Relaxed point defects in HfGeSr2O6 (I4/m)

Each is one defect in a periodic cell, named by the atoms that it adds and removes. Nearby atoms may have rearranged, and its site needn't be the most stable one. Unless it was free, the lattice is the bulk crystal's, which may come from another functional.

One interstitial Ru atom (Ge6Hf6O36RuSr12, charge +2, atomic moments summing to 1.9 μB), loosely relaxed in r2SCAN:
61
Lattice="-2.786 -8.3581 3.9599 -8.3581 2.786 3.9599 -8.3581 -2.786 -3.9599" pbc="T T T"
Hf -8.361 -2.826 -3.906
Sr -11.167 -2.781 -1.957
Sr -5.586 -2.75 -1.99
O -8.392 -2.846 -1.895
O -6.975 -1.48 -0.084
Ge -8.331 -8.359 0.02
O -12.501 -7.183 0
O -9.623 -6.946 -0.042
Hf -11.128 -5.549 0.035
O -12.708 -4.226 -0.046
O -7.096 -4.199 0.038
O -9.802 -4.054 0.007
O -4.217 -3.962 -0.004
Ge -13.925 -2.752 0.023
Ge -8.388 -2.786 -0.024
O -12.492 -1.538 -0.009
O -9.63 -1.364 -0.038
O -4.006 -1.302 -0.033
O -9.744 -9.664 0.081
O -15.158 -1.346 0.075
O -13.953 -8.333 1.92
O -8.326 -8.298 1.891
O -13.889 -2.795 1.922
O -8.43 -2.738 1.898
O -2.792 -2.743 1.856
Sr -8.404 0.082 1.927
Sr -11.133 -8.393 1.987
Sr -13.954 -5.576 1.984
O -11.188 -5.564 2.034
Sr -8.373 -5.551 1.972
Ru -4.181 -4.178 1.978
Sr -16.705 -2.807 1.985
Sr -11.123 -2.783 1.972
Sr -6.02 -2.302 1.991
O -11.124 -0.025 2.036
O -5.622 0.089 2.034
O -16.646 -5.62 2.058
O -5.568 -5.615 2.1
Hf -8.358 -8.318 3.902
O -9.919 -7.013 3.881
Ge -11.152 -5.606 3.933
O -9.679 -4.365 3.942
O -15.275 -4.305 3.949
O -6.794 -4.107 3.918
Hf -13.949 -2.809 3.921
Ge -11.089 0.054 3.879
O -9.664 1.209 3.944
Hf -13.932 -8.358 3.958
O -4.355 -7.056 3.989
O -15.447 -6.995 3.995
O -12.585 -6.82 3.966
O -7.055 -6.781 3.972
Ge -5.629 -5.626 4.037
O -12.368 -4.132 4.002
Hf -8.359 -2.786 3.958
O -9.924 -1.465 3.998
O -7.04 -1.208 3.974
O -11.097 -5.662 5.882
Sr -13.91 -5.576 5.913
Sr -10.697 -3.273 5.924
Sr -8.315 -5.655 5.989

One interstitial Ru atom (Ge6Hf6O36RuSr12, charge +4), loosely relaxed in r2SCAN:
61
Lattice="-2.786 -8.3581 3.9599 -8.3581 2.786 3.9599 -8.3581 -2.786 -3.9599" pbc="T T T"
Sr -8.407 -5.595 -1.99
Sr -5.578 -2.796 -1.953
O -8.333 -2.686 -1.969
Sr -11.166 -2.742 -1.939
O -9.6 -6.892 -0.066
O -7.154 -4.253 -0.1
O -12.698 -4.195 -0.074
O -4.022 -1.237 -0.116
Hf -5.644 -5.511 -0.032
O -9.781 -3.971 -0.022
O -4.305 -3.923 0.036
Ge -13.908 -2.769 0.035
Ge -8.358 -2.743 -0.044
Ge -2.898 -2.638 -0.01
O -6.876 -1.596 0.011
O -12.472 -1.539 0.031
O -9.556 -1.292 -0.016
Hf -11.123 -5.459 0.057
O -15.143 -1.327 0.123
Hf -11.125 -0.003 0.066
O -12.559 -7.01 0.208
O -8.491 -8.403 1.834
Sr -11.202 -8.391 1.91
Sr -13.91 -5.616 1.928
Sr -8.323 -5.607 1.909
O -13.808 -2.88 1.947
O -8.356 -2.75 1.884
O -2.802 -2.612 1.87
Sr -8.309 0.004 1.896
O -13.941 -8.415 1.96
Sr -5.621 -8.266 1.97
O -5.73 -5.55 2.044
Sr -11.125 -2.757 2.026
Sr -5.626 -2.598 1.96
O -5.629 0.022 2.032
O -16.603 -5.784 2.055
O -11.221 -5.414 2.069
Sr -3.476 -4.905 2.129
O -11.011 -0.185 2.15
O -18.256 -6.729 3.523
O -10.039 -7.151 3.784
Hf -8.173 -2.809 3.846
Hf -8.418 -8.339 3.902
O -4.331 -7.003 3.888
O -7.056 -6.818 3.946
Ge -11.144 -5.692 3.89
O -9.49 -4.589 3.881
O -15.219 -4.361 3.927
O -9.646 1.143 3.903
O -12.673 -6.699 4.043
Ge -16.667 -5.553 3.961
Ge -5.624 -5.599 4.02
O -6.752 -4.133 3.963
O -7.042 -1.196 3.983
Hf -8.394 2.716 3.965
O -15.51 -7.061 4.076
O -11.959 -4.013 4.373
O -9.995 -2.039 4.416
Ru -10.066 -3.751 5.539
O -10.77 -5.661 5.83
Sr -8.116 -5.81 6.052

One interstitial Ru atom (Ge6Hf6O36RuSr12), loosely relaxed in r2SCAN:
61
Lattice="-2.786 -8.3581 3.9599 -8.3581 2.786 3.9599 -8.3581 -2.786 -3.9599" pbc="T T T"
Hf -8.345 -2.821 -3.925
Sr -11.146 -2.776 -2.041
Sr -8.337 -5.606 -1.937
O -8.372 -2.98 -1.903
O -7.005 -1.454 -0.172
O -12.635 -1.41 -0.194
O -9.695 -1.448 -0.159
O -12.641 -6.968 -0.093
O -15.31 -1.488 -0.055
Ge -8.316 -8.339 0.027
O -9.685 -7.008 0.025
Hf -11.146 -5.57 0.002
O -12.608 -4.133 -0.019
Ge -13.974 -2.8 -0.024
Ge -8.319 -2.802 -0.017
Ge -2.79 -2.695 -0.001
O -4.108 -1.383 -0.047
Hf -5.572 0.002 0.002
O -9.652 -4.173 0.092
O -6.975 -4.126 0.086
O -4.184 -3.965 0.125
O -9.652 -9.73 0.199
Sr -11.165 -2.716 1.422
O -13.913 -8.158 1.906
O -8.251 -8.207 1.918
Sr -13.954 -5.532 1.94
O -13.869 -2.665 1.887
O -8.33 -2.639 1.886
O -2.713 -2.632 1.916
Sr -11.144 -8.365 2.046
O -11.223 -5.724 2.047
Sr -8.332 -5.564 1.952
Sr -5.602 -2.789 2.01
O -11.205 -0.085 2.027
O -5.678 -0.147 2.046
Sr -13.903 -0.015 2.002
Sr -8.377 -0.015 1.989
O -16.784 -5.688 2.076
O -5.608 -5.716 2.078
Sr -2.765 -5.641 2.541
O -9.755 -4.384 3.834
O -15.367 -4.191 3.825
O -9.84 1.416 3.818
Hf -13.944 -8.318 3.929
O -12.543 -4.386 3.923
O -6.96 -4.227 3.88
O -9.818 -6.966 4.008
O -15.335 -6.864 4.015
Ge -11.143 -5.659 3.965
Ge -5.613 -5.552 3.981
Hf -13.858 -2.777 3.965
Ru -11.15 -2.783 3.962
Hf -8.434 -2.791 3.959
O -9.751 -1.184 4.001
O -12.445 -6.987 4.11
O -6.926 -6.899 4.14
O -4.236 -6.907 4.12
O -6.927 -1.375 4.095
Sr -13.911 -5.554 5.937
Sr -8.386 -5.554 5.922
O -11.083 -5.482 5.896

One interstitial Ru atom (Ge6Hf6O36RuSr12, charge +1, atomic moments summing to 1 μB), loosely relaxed in r2SCAN:
61
Lattice="-2.786 -8.3581 3.9599 -8.3581 2.786 3.9599 -8.3581 -2.786 -3.9599" pbc="T T T"
Sr -11.144 -2.769 -2.054
Sr -8.359 -5.598 -1.941
O -8.369 -2.979 -1.901
O -12.627 -1.418 -0.192
O -9.7 -1.443 -0.16
O -7.015 -1.442 -0.161
O -12.642 -6.971 -0.094
Ge -8.322 -8.344 0.029
O -9.682 -7.004 0.026
Hf -11.146 -5.57 0.002
O -12.609 -4.136 -0.021
Ge -13.968 -2.796 -0.025
Ge -8.32 -2.793 -0.018
Ge -2.778 -2.678 -0.004
O -15.302 -1.488 -0.049
O -4.131 -1.416 -0.048
Hf -16.696 -0.042 0.037
Hf -5.573 0.002 0.002
O -9.648 -4.17 0.096
O -6.962 -4.114 0.087
O -4.112 -4.033 0.146
O -9.663 -9.722 0.197
Sr -11.16 -2.715 1.367
O -13.92 -8.161 1.904
O -8.255 -8.208 1.917
Sr -13.931 -5.542 1.944
O -13.852 -2.664 1.896
O -8.334 -2.639 1.893
O -2.711 -2.63 1.915
Sr -5.558 -8.34 1.988
O -11.222 -5.724 2.049
Sr -8.352 -5.568 1.965
Sr -5.581 -2.785 1.998
O -11.211 -0.105 2.029
O -5.676 -0.145 2.046
Sr -13.91 -0.002 1.994
Sr -8.374 -0.014 1.976
Sr -11.146 -8.371 2.059
O -16.798 -5.69 2.068
O -5.6 -5.715 2.071
Sr -2.771 -5.64 2.595
O -9.823 -4.319 3.816
O -15.371 -4.194 3.822
O -9.831 1.41 3.811
Hf -13.951 -8.312 3.927
O -12.525 -4.361 3.923
O -6.971 -4.24 3.877
O -15.345 -6.865 4.011
O -9.799 -6.936 4.01
Ge -11.154 -5.676 3.968
Ge -5.613 -5.56 3.981
Hf -13.91 -2.788 3.962
Ru -11.147 -2.784 3.963
Hf -8.381 -2.779 3.962
O -9.767 -1.208 4
O -12.457 -6.979 4.113
O -6.916 -6.912 4.125
O -4.232 -6.911 4.123
O -6.921 -1.373 4.1
Sr -8.38 -5.566 5.93
O -11.08 -5.463 5.894

One interstitial Ru atom (Ge6Hf6O36RuSr12, charge +3, atomic moments summing to 2.8 μB), loosely relaxed in r2SCAN:
61
Lattice="-2.786 -8.3581 3.9599 -8.3581 2.786 3.9599 -8.3581 -2.786 -3.9599" pbc="T T T"
Hf -8.358 -2.826 -3.902
Sr -11.168 -2.781 -1.956
Sr -5.593 -2.747 -2.002
O -8.403 -2.831 -1.897
O -12.47 -7.141 -0.057
O -6.978 -1.473 -0.086
Ge -8.34 -8.371 0.022
O -9.619 -6.94 -0.02
O -12.692 -4.225 -0.043
O -7.099 -4.204 0.017
O -9.786 -4.04 0.013
Ge -13.923 -2.755 0
Ge -8.379 -2.773 -0.025
O -12.5 -1.53 -0.031
O -9.637 -1.366 -0.033
O -4.026 -1.355 -0.004
Hf -11.146 0 -0.002
O -9.742 -9.67 0.081
Hf -11.082 -5.504 0.108
O -4.249 -4.003 0.054
O -15.177 -1.357 0.065
O -13.92 -8.309 1.91
O -8.316 -8.313 1.893
O -13.885 -2.788 1.893
O -2.828 -2.789 1.911
O -8.43 -2.734 1.9
Sr -8.399 0.084 1.926
Sr -11.126 -8.397 1.999
Sr -13.957 -5.602 1.971
O -5.533 -5.57 2.045
Sr -8.346 -5.547 1.997
Ru -4.175 -4.185 1.978
Sr -16.731 -2.811 1.96
Sr -11.12 -2.757 1.985
Sr -6.032 -2.29 1.986
O -11.156 -0.05 2.046
O -5.619 0.089 2.027
O -16.649 -5.625 2.056
O -11.192 -5.57 2.063
Hf -13.995 -2.854 3.848
Hf -8.36 -8.319 3.899
O -9.9 -7.001 3.891
O -7.02 -6.802 3.945
O -9.683 -4.356 3.941
O -15.29 -4.319 3.943
O -6.778 -4.123 3.896
Ge -11.09 0.056 3.872
O -15.441 -6.992 3.989
O -4.334 -7.004 3.961
O -12.577 -6.829 3.987
Ge -11.153 -5.603 3.956
Ge -5.628 -5.629 4.045
O -12.386 -4.135 3.998
Hf -8.359 -2.786 3.957
O -9.939 -1.45 4.019
O -7.036 -1.215 3.977
O -9.698 1.229 3.971
O -11.099 -5.659 5.89
Sr -13.908 -5.579 5.912
Sr -10.695 -3.274 5.93
Sr -8.318 -5.657 5.989
